Relaxed point defects in Fe5AlSi4 (P4/mmm)

Each is one defect in a periodic cell, named by the atoms that it adds and removes. Nearby atoms may have rearranged, and its site needn't be the most stable one. Unless it was free, the lattice is the bulk crystal's, which may come from another functional.

One interstitial H atom (Al8Fe40HSi32), relaxed in r2SCAN with the lattice free:
81
Lattice="-5.4906 -5.4906 0 -10.9812 0 0 27.4529 0 -13.7801" pbc="T T T"
Si 12.353 -4.109 -12.422
Si 15.096 -4.109 -12.422
Si 17.843 -4.109 -12.42
Si 20.587 -4.109 -12.42
Si 15.097 -1.363 -12.42
Si 17.843 -1.363 -12.422
Si 20.587 -1.363 -12.422
Si 23.333 -1.363 -12.42
Fe 8.234 -5.481 -11.09
Fe 10.978 -5.481 -11.094
Fe 13.724 -5.481 -11.1
Fe 16.471 -5.481 -11.094
Fe 10.979 -2.736 -11.097
Fe 13.724 -2.735 -11.094
Fe 16.47 -2.736 -11.097
Fe 19.215 -2.737 -11.094
Si 6.862 -4.109 -9.662
Si 9.606 -4.109 -9.662
Si 12.342 -4.099 -9.676
Si 15.107 -4.099 -9.676
Si 9.616 -1.373 -9.676
Si 12.352 -1.363 -9.662
Si 15.097 -1.363 -9.662
Si 17.833 -1.373 -9.676
Fe 2.743 -5.481 -8.463
Fe 5.481 -5.481 -8.408
Fe 8.234 -5.481 -8.409
Fe 10.987 -5.481 -8.408
Fe 5.489 -2.736 -8.416
Fe 8.234 -2.728 -8.408
Fe 10.979 -2.736 -8.416
Fe 13.724 -2.744 -8.408
H 2.743 -5.481 -6.9
Al 1.335 -4.073 -6.9
Al 4.152 -4.073 -6.9
Al 6.864 -4.112 -6.9
Al 9.603 -4.112 -6.9
Al 4.113 -1.36 -6.9
Al 6.826 -1.399 -6.9
Al 9.642 -1.399 -6.9
Al 12.355 -1.36 -6.9
Fe -5.5 -5.481 -5.391
Fe -2.747 -5.481 -5.39
Fe 0.005 -5.481 -5.391
Fe -2.747 -2.728 -5.391
Fe -0.002 -2.736 -5.383
Fe 2.743 -2.744 -5.391
Fe 5.489 -2.736 -5.383
Fe 2.743 -5.481 -5.336
Si -6.856 -4.099 -4.123
Si -4.12 -4.109 -4.137
Si -1.375 -4.109 -4.137
Si 1.361 -4.099 -4.123
Si -4.13 -1.373 -4.123
Si -1.365 -1.373 -4.123
Si 1.371 -1.363 -4.137
Si 4.115 -1.363 -4.137
Fe -10.985 -5.481 -2.705
Fe -8.238 -5.481 -2.699
Fe -5.491 -5.481 -2.705
Fe -2.747 -5.481 -2.71
Fe -8.238 -2.735 -2.705
Fe -5.493 -2.736 -2.702
Fe -2.747 -2.737 -2.705
Fe -0.002 -2.736 -2.702
Si -9.61 -4.109 -1.377
Si -6.866 -4.109 -1.377
Si -4.12 -4.109 -1.379
Si -1.375 -4.109 -1.379
Si -6.866 -1.363 -1.379
Si -4.119 -1.363 -1.377
Si -1.375 -1.363 -1.377
Si 1.371 -1.363 -1.379
Fe -13.729 -5.481 -0.014
Fe -10.983 -5.481 -0.01
Fe -8.238 -5.481 -0.006
Fe -5.493 -5.481 -0.01
Fe -10.983 -2.736 -0.01
Fe -8.238 -2.736 -0.01
Fe -5.493 -2.736 -0.01
Fe -2.747 -2.736 -0.01

One interstitial B atom (Al10BFe50Si40), relaxed in r2SCAN with the lattice free:
101
Lattice="-8.2389 -2.7463 0 -10.9852 5.4926 0 27.463 -13.7315 -13.8753" pbc="T T T"
Fe 21.973 -10.986 -13.841
Si 12.362 -12.363 -12.505
Si 15.104 -12.361 -12.505
Si 17.853 -12.359 -12.513
Si 20.603 -12.358 -12.505
Si 23.344 -12.356 -12.505
Si 6.869 -9.613 -12.522
Si 9.615 -9.614 -12.522
Si 12.361 -9.613 -12.513
Si 15.107 -9.612 -12.522
Si 17.853 -9.613 -12.522
Fe 16.48 -8.24 -11.261
Fe 11.001 -10.987 -11.185
Fe 13.733 -10.987 -11.176
Fe 16.479 -10.999 -11.185
Fe 19.228 -10.987 -11.176
Fe 21.973 -10.986 -11.156
Fe 5.494 -8.239 -11.176
Fe 8.242 -8.227 -11.185
Fe 10.989 -8.239 -11.176
Fe 13.721 -8.239 -11.185
Si 6.837 -9.58 -9.79
Si 9.647 -9.582 -9.79
Si 15.074 -9.644 -9.79
Si 17.884 -9.646 -9.79
Si 12.361 -9.613 -9.739
Si 1.374 -6.872 -9.737
Si 4.116 -6.865 -9.737
Si 6.868 -6.867 -9.739
Si 9.62 -6.868 -9.737
Si 12.362 -6.861 -9.737
Fe 16.48 -8.24 -8.699
Fe 5.487 -8.226 -8.48
Fe 8.243 -8.249 -8.488
Fe 11.001 -8.232 -8.48
Fe 13.743 -8.238 -8.488
Fe -0.006 -5.496 -8.488
Fe 2.735 -5.501 -8.48
Fe 5.493 -5.485 -8.488
Fe 8.249 -5.507 -8.48
Fe 10.988 -5.494 -8.467
Al 1.379 -6.865 -6.944
Al 4.124 -6.87 -6.944
Al 6.868 -6.867 -6.944
Al 9.612 -6.863 -6.944
Al 12.357 -6.869 -6.944
Al 4.036 -4.205 -6.944
Al 6.953 -4.206 -6.944
Al 1.375 -4.12 -6.944
Al -4.202 -4.035 -6.944
Al -1.285 -4.035 -6.944
B 5.495 -2.747 -6.944
Fe -0.006 -5.496 -5.401
Fe 2.735 -5.501 -5.408
Fe 5.493 -5.485 -5.401
Fe 8.249 -5.507 -5.408
Fe -2.742 -2.756 -5.401
Fe -5.498 -2.734 -5.408
Fe 0.016 -2.74 -5.408
Fe 2.757 -2.745 -5.401
Fe 0.002 -0.001 -5.421
Fe 5.495 -2.747 -5.19
Si -9.611 -1.38 -4.152
Si -6.869 -1.373 -4.152
Si -1.365 -1.375 -4.152
Si 1.377 -1.369 -4.152
Si 4.089 -4.151 -4.099
Si 6.899 -4.153 -4.099
Si -4.148 -4.088 -4.099
Si -1.338 -4.089 -4.099
Si 1.375 -4.12 -4.15
Si -4.117 -1.374 -4.15
Fe -5.491 -2.746 -2.713
Fe -2.743 -2.734 -2.704
Fe 0.003 -2.746 -2.713
Fe 2.736 -2.746 -2.704
Fe -10.97 -0.002 -2.704
Fe -8.238 -0.002 -2.713
Fe -5.491 -0.014 -2.704
Fe -2.743 -0.002 -2.713
Fe 0.002 -0.001 -2.733
Fe -5.49 2.745 -2.627
Si -9.608 -1.377 -1.383
Si -6.867 -1.376 -1.383
Si -4.117 -1.374 -1.376
Si -1.368 -1.372 -1.383
Si 1.374 -1.371 -1.383
Si -15.102 1.372 -1.366
Si -12.356 1.372 -1.366
Si -9.61 1.372 -1.376
Si -6.864 1.373 -1.366
Si -4.118 1.372 -1.366
Fe -10.979 -0.003 -0.001
Fe -8.235 0.003 -0.012
Fe -5.492 -0.005 -0.001
Fe -2.748 0.001 -0.012
Fe 0.002 -0.001 -0.048
Fe -16.471 2.744 -0.012
Fe -13.727 2.75 -0.001
Fe -10.985 2.741 -0.012
Fe -8.241 2.747 -0.001

One interstitial N atom (Al10Fe50NSi40), relaxed in r2SCAN with the lattice free:
101
Lattice="-8.2311 -2.7437 0 -10.9748 5.4874 0 27.437 -13.7185 -13.8643" pbc="T T T"
Fe 16.468 -13.731 -13.86
Fe 13.717 -10.975 -13.86
Fe 16.47 -10.978 -13.86
Fe 21.946 -10.985 -13.86
Si 12.349 -12.353 -12.487
Si 15.093 -12.353 -12.477
Si 17.837 -12.353 -12.487
Si 20.578 -12.354 -12.486
Si 23.324 -12.353 -12.487
Si 6.863 -9.612 -12.486
Si 9.605 -9.609 -12.492
Si 12.348 -9.607 -12.486
Si 15.093 -9.609 -12.487
Si 17.839 -9.608 -12.486
Fe 10.98 -10.982 -11.17
Fe 13.722 -10.981 -11.164
Fe 16.464 -10.982 -11.164
Fe 19.208 -10.981 -11.166
Fe 21.952 -10.98 -11.164
Fe 5.489 -8.237 -11.164
Fe 8.231 -8.236 -11.17
Fe 10.978 -8.235 -11.17
Fe 13.721 -8.237 -11.166
Fe 16.464 -8.24 -11.17
Si 9.605 -9.609 -9.776
Si 6.853 -9.606 -9.736
Si 12.357 -9.612 -9.736
Si 15.084 -9.619 -9.733
Si 17.833 -9.618 -9.736
Si 1.384 -6.874 -9.733
Si 4.118 -6.866 -9.726
Si 6.852 -6.857 -9.733
Si 9.608 -6.857 -9.736
Si 12.357 -6.856 -9.733
Fe 5.489 -8.231 -8.473
Fe 8.225 -8.225 -8.497
Fe 10.989 -8.229 -8.497
Fe 13.721 -8.237 -8.48
Fe 16.453 -8.246 -8.497
Fe 0.011 -5.506 -8.497
Fe 2.747 -5.5 -8.473
Fe 5.483 -5.495 -8.473
Fe 8.233 -5.494 -8.48
Fe 10.984 -5.493 -8.473
Al -1.37 -4.122 -7.218
Al 1.376 -6.868 -6.958
Al 6.86 -6.864 -6.958
Al 12.351 -6.864 -6.958
Al 9.607 -6.84 -6.99
Al -4.139 -4.12 -6.99
Al 1.4 -4.124 -6.99
Al 4.116 -4.123 -6.958
Al 6.86 -4.147 -6.99
Al 4.118 -6.866 -6.945
Fe -2.741 -5.485 -5.448
Fe -0.006 -5.493 -5.448
Fe 2.728 -5.5 -5.421
Fe 5.484 -5.476 -5.421
Fe 8.233 -5.494 -5.422
N -1.37 -4.122 -5.398
Fe -2.733 -2.75 -5.448
Fe 0.002 -2.759 -5.448
Fe 2.746 -2.75 -5.422
Fe -5.467 -2.744 -5.421
Fe 0.008 -0.024 -5.421
Si 4.11 -4.127 -4.158
Si -9.596 -1.386 -4.158
Si -6.857 -1.378 -4.169
Si -4.118 -1.371 -4.158
Si 1.382 -1.373 -4.158
Si 6.86 -4.156 -4.126
Si -4.147 -4.12 -4.126
Si 1.408 -4.124 -4.126
Si -1.368 -1.344 -4.126
Si -1.37 -4.122 -3.718
Fe 2.746 -2.75 -2.71
Fe -5.478 -2.738 -2.714
Fe -2.751 -2.731 -2.689
Fe 0.021 -2.74 -2.689
Fe -10.963 -0.025 -2.689
Fe -8.236 -0.018 -2.714
Fe -5.497 0.001 -2.714
Fe -2.741 -0.006 -2.71
Fe 0.014 -0.014 -2.714
Fe -5.504 2.727 -2.689
Si -9.586 -1.393 -1.364
Si -6.857 -1.378 -1.378
Si -4.127 -1.363 -1.364
Si -1.365 -1.365 -1.36
Si 1.389 -1.364 -1.364
Si -15.101 1.37 -1.36
Si -9.587 1.361 -1.36
Si -6.872 1.351 -1.364
Si -4.118 1.352 -1.36
Si -12.344 1.365 -1.277
Fe -8.229 -0.011 -0.003
Fe -5.489 -0.006 -0.003
Fe -2.741 -0.006 -0.002
Fe -16.459 2.741 -0.003
Fe -8.229 2.737 -0.002
Fe -10.968 5.48 -0.003

One interstitial F atom (Al10FFe50Si40), relaxed in r2SCAN with the lattice free:
101
Lattice="2.7494 -8.2446 0 -5.4985 -10.9928 0 13.7462 27.4819 -13.8694" pbc="T T T"
Fe 11.01 10.997 -13.866
Fe 11.002 13.742 -13.86
Fe 13.759 16.493 -13.86
Fe 11.006 19.232 -13.859
Fe 13.751 19.238 -13.866
Fe 13.762 21.982 -13.854
Fe 13.755 24.728 -13.866
Fe 11.007 21.985 -13.815
Si 9.634 6.871 -12.506
Si 9.634 9.618 -12.504
Si 9.633 12.366 -12.494
Si 12.386 12.368 -12.486
Si 9.631 15.116 -12.505
Si 12.383 15.111 -12.487
Si 9.632 17.86 -12.504
Si 12.381 17.861 -12.496
Si 12.38 20.614 -12.486
Si 12.379 23.357 -12.486
Fe 8.253 16.488 -11.258
Fe 8.26 5.495 -11.159
Fe 8.238 8.244 -11.163
Fe 8.257 10.992 -11.155
Fe 11.009 11.009 -11.162
Fe 8.258 13.722 -11.163
Fe 11.008 13.739 -11.158
Fe 11.024 16.487 -11.172
Fe 11.007 19.238 -11.157
Fe 11.008 21.985 -11.135
Si 9.591 6.833 -9.771
Si 9.592 9.658 -9.77
Si 9.67 15.073 -9.768
Si 9.673 17.9 -9.768
Si 6.893 1.366 -9.719
Si 6.888 4.112 -9.723
Si 6.894 6.873 -9.719
Si 6.894 9.626 -9.716
Si 6.88 12.37 -9.716
Si 9.633 12.366 -9.714
Fe 10.987 8.244 -8.777
Fe 5.513 -0.025 -8.461
Fe 5.526 2.726 -8.465
Fe 5.51 5.492 -8.492
Fe 8.247 5.484 -8.461
Fe 8.286 8.248 -8.451
Fe 5.535 8.257 -8.464
Fe 5.512 10.991 -8.451
Fe 8.249 11.011 -8.459
Fe 8.256 13.765 -8.461
Al 4.06 -4.189 -6.928
Al 4.061 -1.309 -6.928
Al 4.136 1.362 -6.928
Al 6.888 1.384 -6.928
Al 4.244 3.99 -6.928
Al 6.89 4.126 -6.928
F 3.114 5.495 -6.928
Al 6.888 6.863 -6.928
Al 4.246 6.998 -6.928
Al 6.885 9.621 -6.928
Al 6.885 12.367 -6.928
Fe 2.749 -5.509 -5.395
Fe 2.788 -2.745 -5.405
Fe 0.014 -0.002 -5.405
Fe 2.75 0.018 -5.397
Fe 5.513 -0.025 -5.395
Fe 5.526 2.726 -5.391
Fe 2.758 2.772 -5.395
Fe 5.51 5.492 -5.364
Fe 5.535 8.257 -5.392
Fe 5.489 -2.748 -5.079
Si 1.395 -9.627 -4.137
Si 1.39 -6.88 -4.133
Si 4.092 -4.16 -4.085
Si 1.396 -4.12 -4.137
Si 1.395 -1.367 -4.14
Si 4.093 -1.335 -4.086
Si 1.382 1.378 -4.14
Si 4.134 1.373 -4.142
Si 4.171 4.08 -4.088
Si 4.175 6.908 -4.088
Fe 0.012 -10.976 -2.694
Fe 0.011 -8.246 -2.698
Fe 0.027 -5.498 -2.684
Fe 2.762 -5.498 -2.697
Fe 0.01 -2.748 -2.699
Fe 2.739 -2.749 -2.693
Fe 0.011 0 -2.721
Fe 2.759 -0.001 -2.701
Fe 2.76 2.729 -2.693
Fe -2.744 -5.498 -2.598
Si -1.363 -15.115 -1.35
Si -1.363 -12.368 -1.352
Si -1.364 -9.62 -1.362
Si 1.389 -9.618 -1.37
Si -1.366 -6.87 -1.351
Si 1.386 -6.875 -1.369
Si -1.365 -4.126 -1.352
Si 1.384 -4.124 -1.36
Si 1.383 -1.371 -1.37
Si 1.382 1.371 -1.369
Fe -2.734 -10.996 -0.002
Fe 0.01 -0.001 -0.041

One interstitial Li atom (Al10Fe50LiSi40, net moment 3.2 μB), relaxed in r2SCAN with the lattice free:
101
Lattice="-8.2604 -2.7535 0 -11.0139 5.507 0 27.5348 -13.7674 -13.8714" pbc="T T T"
Fe 13.77 -13.763 -13.826
Si 12.396 -12.389 -12.498
Si 15.144 -12.39 -12.498
Si 17.9 -12.386 -12.504
Si 20.656 -12.383 -12.498
Si 23.404 -12.383 -12.498
Si 6.887 -9.634 -12.512
Si 9.638 -9.634 -12.512
Si 12.393 -9.633 -12.504
Si 15.148 -9.632 -12.512
Si 17.899 -9.631 -12.512
Fe 8.263 -11.009 -11.252
Fe 13.77 -13.763 -11.16
Fe 11.026 -11.012 -11.182
Fe 13.77 -11.005 -11.181
Fe 16.52 -11.02 -11.182
Fe 19.273 -11.009 -11.181
Fe 5.513 -8.257 -11.181
Fe 11.016 -8.26 -11.181
Fe 13.76 -8.253 -11.182
Fe 8.266 -8.246 -11.182
Si 17.917 -9.655 -9.779
Si 6.869 -9.61 -9.779
Si 9.662 -9.616 -9.779
Si 15.124 -9.649 -9.779
Si 12.393 -9.633 -9.745
Si 1.371 -6.89 -9.75
Si 4.121 -6.871 -9.75
Si 6.886 -6.879 -9.745
Si 9.651 -6.888 -9.75
Si 12.401 -6.868 -9.75
Fe 8.263 -11.009 -8.666
Fe 2.756 -8.256 -8.488
Fe 8.269 -8.275 -8.482
Fe 5.493 -8.226 -8.503
Fe 11.046 -8.24 -8.503
Fe 13.789 -8.249 -8.482
Fe -0.017 -5.509 -8.482
Fe 2.726 -5.518 -8.503
Fe 5.503 -5.483 -8.482
Fe 8.279 -5.533 -8.503
Al 1.385 -6.891 -6.969
Al 4.121 -6.885 -6.969
Al 6.886 -6.879 -6.965
Al 9.651 -6.873 -6.969
Al 12.387 -6.868 -6.969
Al 4.008 -4.245 -7.021
Al 7.006 -4.25 -7.021
Al 1.379 -4.126 -6.965
Al -4.247 -4.001 -7.021
Al -1.25 -4.006 -7.021
Li -2.751 -5.502 -6.583
Fe -0.071 -5.511 -5.43
Fe 2.708 -5.524 -5.439
Fe 8.284 -5.55 -5.439
Fe 5.501 -5.429 -5.43
Fe -2.743 -2.822 -5.43
Fe -8.258 -2.749 -5.434
Fe -5.526 -2.702 -5.439
Fe 0.05 -2.727 -5.439
Fe 2.829 -2.741 -5.43
Fe -2.751 -5.502 -4.706
Si 1.379 -4.126 -4.176
Si -9.642 -1.389 -4.17
Si -6.898 -1.365 -4.17
Si -4.128 -1.372 -4.176
Si -1.358 -1.38 -4.17
Si 1.386 -1.356 -4.17
Si 3.991 -4.26 -4.107
Si 7.021 -4.267 -4.107
Si -4.262 -3.984 -4.107
Si -1.233 -3.991 -4.107
Fe -8.258 -2.749 -2.734
Fe -5.519 -2.723 -2.711
Fe -2.745 -2.742 -2.712
Fe 0.028 -2.735 -2.711
Fe 2.749 -2.743 -2.712
Fe -11.005 -0.002 -2.712
Fe -8.284 -0.01 -2.711
Fe -5.511 -0.002 -2.712
Fe -2.737 -0.021 -2.711
Fe -13.765 0.005 -2.547
Si -9.637 -1.385 -1.376
Si -6.894 -1.37 -1.376
Si -4.128 -1.372 -1.373
Si -1.362 -1.374 -1.376
Si 1.381 -1.36 -1.376
Si -9.635 1.381 -1.373
Si -15.16 1.403 -1.345
Si -12.366 1.399 -1.345
Si -6.904 1.363 -1.345
Si -4.11 1.359 -1.345
Fe -8.258 -2.749 -0.04
Fe -11.004 0.001 -0.005
Fe -8.261 0.006 -0.01
Fe -5.508 -0.003 -0.005
Fe -2.752 0.002 -0.01
Fe -16.517 2.761 -0.01
Fe -13.762 2.766 -0.005
Fe -11.009 2.757 -0.01
Fe -8.266 2.761 -0.005

One interstitial O atom (Al10Fe50OSi40, net moment 0.6 μB), relaxed in r2SCAN with the lattice free:
101
Lattice="-8.2261 -2.7609 0 -10.9669 5.5179 0 27.4171 -13.7949 -13.7941" pbc="T T T"
Fe 10.967 -11.038 -13.784
Fe 16.454 -8.278 -13.784
Si 12.339 -12.418 -12.427
Si 15.078 -12.42 -12.432
Si 17.821 -12.416 -12.434
Si 20.567 -12.418 -12.434
Si 23.31 -12.414 -12.432
Si 6.856 -9.659 -12.427
Si 9.598 -9.66 -12.426
Si 12.342 -9.659 -12.425
Si 15.079 -9.657 -12.425
Si 17.823 -9.656 -12.426
Fe 10.972 -11.038 -11.089
Fe 13.709 -11.04 -11.1
Fe 16.445 -11.042 -11.104
Fe 19.195 -11.041 -11.105
Fe 21.936 -11.039 -11.109
Fe 5.486 -8.277 -11.109
Fe 8.226 -8.275 -11.105
Fe 10.976 -8.275 -11.104
Fe 13.712 -8.276 -11.1
Fe 16.449 -8.278 -11.089
Si 6.856 -9.657 -9.678
Si 12.347 -9.654 -9.675
Si 15.074 -9.662 -9.675
Si 17.818 -9.709 -9.713
Si 9.603 -9.607 -9.713
Si 1.372 -6.903 -9.678
Si 4.099 -6.907 -9.68
Si 6.844 -6.903 -9.684
Si 9.61 -6.895 -9.684
Si 12.355 -6.892 -9.68
Fe 8.256 -11.04 -8.435
Fe 2.746 -8.277 -8.424
Fe 5.482 -8.282 -8.424
Fe 8.223 -8.268 -8.431
Fe 10.991 -8.262 -8.425
Fe 13.73 -8.276 -8.416
Fe -0.028 -5.52 -8.435
Fe 2.725 -5.522 -8.416
Fe 5.463 -5.536 -8.425
Fe 8.231 -5.53 -8.431
Al 6.849 -6.982 -6.896
Al 1.397 -6.917 -6.896
Al 4.105 -6.909 -6.896
Al 12.349 -6.889 -6.896
Al 9.606 -6.816 -6.896
O -1.369 -5.521 -6.896
Al 6.849 -4.489 -6.896
Al 4.086 -4.175 -6.896
Al -4.135 -4.124 -6.896
Al 1.402 -4.105 -6.896
Al -1.362 -3.791 -6.896
Fe -2.711 -5.522 -5.357
Fe -0.028 -5.52 -5.357
Fe 2.725 -5.522 -5.377
Fe 5.463 -5.536 -5.368
Fe 8.231 -5.53 -5.361
Fe -8.221 -2.76 -5.368
Fe -5.485 -2.764 -5.368
Fe -2.743 -2.75 -5.361
Fe 2.763 -2.758 -5.377
Fe 0.025 -2.744 -5.368
Si 6.851 -4.191 -4.079
Si -4.111 -4.139 -4.115
Si -1.364 -4.089 -4.079
Si 1.38 -4.136 -4.118
Si 4.107 -4.144 -4.118
Si -9.595 -1.385 -4.115
Si -6.868 -1.389 -4.113
Si -4.123 -1.385 -4.109
Si -1.357 -1.377 -4.109
Si 1.388 -1.374 -4.113
Fe -5.481 -2.759 -2.683
Fe -2.741 -2.757 -2.687
Fe 0.009 -2.757 -2.689
Fe 2.745 -2.758 -2.692
Fe -10.962 -0.002 -2.703
Fe -8.225 -0.004 -2.692
Fe -5.488 -0.006 -2.689
Fe -2.739 -0.005 -2.687
Fe 0.002 -0.003 -2.683
Fe -5.485 2.758 -2.703
Si -9.594 -1.382 -1.366
Si -6.856 -1.384 -1.361
Si -4.113 -1.38 -1.359
Si -1.367 -1.382 -1.359
Si 1.377 -1.378 -1.361
Si -15.078 1.376 -1.366
Si -12.335 1.376 -1.367
Si -9.592 1.377 -1.368
Si -6.854 1.379 -1.368
Si -4.111 1.379 -1.367
Fe -10.966 -0.002 -0.009
Fe -8.224 -0.003 0.001
Fe -5.481 -0.002 0.001
Fe -2.739 -0.001 0.001
Fe -13.708 2.756 0.001
Fe -10.965 2.757 0.001
Fe -8.222 2.758 0.001
Fe -5.48 2.758 -0.009

One interstitial Mg atom (Al10Fe50MgSi40), relaxed in r2SCAN with the lattice free:
101
Lattice="-8.2943 -2.7838 -0.0337 -11.0529 5.5493 -0.0414 27.5777 -13.8786 -13.7702" pbc="T T T"
Si 20.378 -12.547 -12.737
Si 12.403 -9.82 -12.748
Si 23.554 -12.402 -12.582
Si 12.378 -12.526 -12.497
Si 17.853 -12.497 -12.482
Si 15.137 -12.444 -12.486
Si 6.832 -9.744 -12.502
Mg 9.573 -9.738 -12.518
Si 15.093 -9.724 -12.483
Si 17.838 -9.738 -12.507
Fe 10.8 -7.418 -11.316
Fe 10.943 -11.383 -11.159
Fe 5.476 -8.31 -11.167
Fe 19.324 -11.226 -11.135
Fe 16.507 -11.105 -11.124
Fe 13.692 -10.976 -11.112
Fe 16.379 -8.404 -11.074
Fe 8.145 -8.322 -11.11
Fe 13.546 -8.29 -11.127
Fe 13.866 -13.605 -11.04
Si 11.323 -9.312 -10.779
Si 9.374 -9.845 -9.662
Si 17.907 -9.762 -9.658
Si 6.836 -9.713 -9.717
Si 1.337 -6.956 -9.709
Si 4.177 -6.932 -9.672
Si 6.871 -6.944 -9.699
Si 15.198 -9.757 -9.637
Si 9.501 -6.884 -9.571
Si 12.471 -6.825 -9.629
Si 12.772 -9.826 -9.293
Fe 11.038 -8.37 -8.652
Fe -0.024 -5.559 -8.495
Fe 16.51 -8.377 -8.351
Fe 2.738 -8.337 -8.429
Fe 5.53 -8.327 -8.413
Fe 8.245 -8.346 -8.402
Fe 5.517 -5.573 -8.428
Fe 8.241 -5.531 -8.398
Fe 13.848 -8.27 -8.338
Fe 2.834 -5.667 -8.324
Al -1.4 -4.183 -6.967
Al 1.344 -6.97 -6.917
Al 4.157 -6.994 -6.879
Al 9.651 -6.959 -6.912
Al 12.405 -6.953 -6.898
Al 6.891 -6.946 -6.899
Al -4.153 -4.17 -6.918
Al 1.354 -4.181 -6.877
Al 4.138 -4.193 -6.877
Al 6.883 -4.166 -6.905
Fe -5.544 -2.801 -5.454
Fe -2.775 -2.794 -5.451
Fe -0.031 -5.566 -5.441
Fe 2.743 -5.586 -5.431
Fe 5.51 -5.573 -5.403
Fe 8.264 -5.563 -5.404
Fe -0.026 -2.797 -5.439
Fe 2.737 -2.789 -5.43
Fe 5.506 -2.792 -5.401
Fe -0.023 -0.036 -5.443
Si -4.171 -4.185 -4.205
Si -1.414 -4.186 -4.199
Si 1.362 -4.192 -4.188
Si 4.112 -4.187 -4.177
Si 6.881 -4.182 -4.162
Si -9.699 -1.416 -4.237
Si -6.938 -1.418 -4.214
Si -4.169 -1.414 -4.208
Si -1.412 -1.403 -4.201
Si 1.359 -1.404 -4.191
Fe -5.561 -2.797 -2.799
Fe -2.786 -2.801 -2.772
Fe -0.032 -2.802 -2.774
Fe 2.733 -2.793 -2.767
Fe -11.096 -0.029 -2.812
Fe -8.324 -0.033 -2.816
Fe -5.562 -0.018 -2.79
Fe -2.795 -0.025 -2.775
Fe -0.028 -0.025 -2.78
Fe -5.556 2.762 -2.766
Si -9.718 -1.433 -1.509
Si -4.189 -1.408 -1.493
Si -1.406 -1.418 -1.458
Si 1.327 -1.395 -1.453
Si -15.227 1.353 -1.51
Si -12.464 1.353 -1.488
Si -9.72 1.384 -1.51
Si -6.955 1.364 -1.502
Si -4.17 1.378 -1.467
Si -6.945 -1.423 -1.45
Fe -8.433 -0.019 -0.183
Fe -16.569 2.686 -0.183
Fe -0.105 -0.072 -0.095
Fe -11.082 0.014 -0.118
Fe -5.514 0.045 -0.126
Fe -2.787 -0.012 -0.077
Fe -13.811 2.728 -0.128
Fe -11.091 2.75 -0.092
Fe -8.368 2.782 -0.135
Fe -5.575 2.752 -0.035

One interstitial Zn atom (Al10Fe50Si40Zn, net moment 0.7 μB), relaxed in r2SCAN with the lattice free:
101
Lattice="-8.2648 -2.7549 0 -11.0198 5.5099 0 27.5494 -13.7747 -13.9794" pbc="T T T"
Fe 16.547 -13.797 -13.977
Fe 22.043 -13.782 -13.977
Fe 24.808 -13.77 -13.963
Fe 22.047 -11.054 -13.963
Fe 8.283 -11.028 -13.977
Fe 11.011 -11.031 -13.963
Fe 16.56 -11.037 -13.963
Fe 19.287 -11.041 -13.977
Fe 13.785 -11.034 -13.821
Si 12.409 -12.409 -12.57
Si 15.16 -12.411 -12.57
Si 17.92 -12.416 -12.596
Si 20.668 -12.414 -12.596
Si 23.428 -12.412 -12.588
Si 6.902 -9.655 -12.596
Si 9.651 -9.653 -12.596
Si 12.41 -9.658 -12.57
Si 15.161 -9.659 -12.57
Si 17.918 -9.657 -12.588
Fe 11.021 -11.033 -11.26
Fe 16.549 -11.036 -11.26
Fe 19.3 -11.027 -11.271
Fe 22.049 -11.043 -11.26
Fe 5.513 -8.274 -11.271
Fe 8.275 -8.279 -11.324
Fe 11.037 -8.284 -11.271
Fe 13.787 -8.27 -11.26
Fe 16.535 -8.286 -11.271
Fe 13.785 -11.034 -11.202
Si 6.886 -9.663 -9.855
Si 9.659 -9.669 -9.855
Si 6.892 -6.89 -9.855
Si 9.665 -6.896 -9.854
Si 12.404 -9.676 -9.83
Si 15.143 -9.654 -9.83
Si 17.918 -9.657 -9.837
Si 1.407 -6.905 -9.83
Si 4.146 -6.883 -9.83
Si 12.408 -6.902 -9.837
Fe 8.275 -8.279 -8.696
Fe 2.8 -8.259 -8.585
Fe 5.514 -8.271 -8.579
Fe 11.036 -8.287 -8.579
Fe 13.75 -8.3 -8.585
Fe 16.532 -8.285 -8.579
Fe 0.031 -5.559 -8.585
Fe 5.5 -5.49 -8.585
Fe 8.283 -5.518 -8.579
Fe 2.765 -5.524 -8.543
Al 6.761 -6.76 -7.15
Al 9.795 -6.765 -7.15
Al -4.264 -4.283 -7.15
Al -1.23 -4.289 -7.15
Al 1.399 -6.896 -7.029
Al 4.137 -6.891 -7.029
Al 12.408 -6.902 -7.026
Al 1.394 -4.158 -7.029
Al 4.132 -4.153 -7.029
Al 6.898 -4.147 -7.026
Zn -2.744 -2.77 -6.394
Fe 0.031 -5.577 -5.487
Fe 8.285 -5.611 -5.461
Fe 2.765 -5.524 -5.473
Fe 5.5 -5.472 -5.487
Fe -2.754 -5.438 -5.461
Fe -5.412 -2.759 -5.461
Fe -0.076 -2.78 -5.461
Fe 2.713 -2.79 -5.487
Fe -8.202 -2.749 -5.487
Fe -2.744 -2.77 -4.316
Si 1.383 -4.167 -4.199
Si 4.123 -4.142 -4.199
Si 6.898 -4.147 -4.202
Si -9.612 -1.397 -4.199
Si -6.872 -1.372 -4.199
Si 1.388 -1.392 -4.202
Si -4.3 -4.316 -4.125
Si -1.197 -4.325 -4.125
Si -4.291 -1.214 -4.125
Si -1.189 -1.223 -4.125
Fe -5.494 -2.76 -2.721
Fe 0.005 -2.779 -2.721
Fe 2.724 -2.791 -2.72
Fe -8.213 -2.748 -2.72
Fe -10.987 -0.056 -2.72
Fe -8.254 -0.015 -2.746
Fe -5.521 0.027 -2.72
Fe -2.735 -0.02 -2.721
Fe -5.508 2.746 -2.721
Fe -2.744 -2.77 -2.28
Si -9.615 -1.397 -1.372
Si -6.872 -1.376 -1.372
Si 1.388 -1.392 -1.371
Si -9.637 1.346 -1.372
Si -6.893 1.368 -1.372
Si -4.122 1.363 -1.371
Si -4.172 -1.336 -1.3
Si -1.311 -1.342 -1.3
Si -15.197 1.313 -1.3
Si -12.336 1.307 -1.3
Fe -8.254 -0.015 -0.027
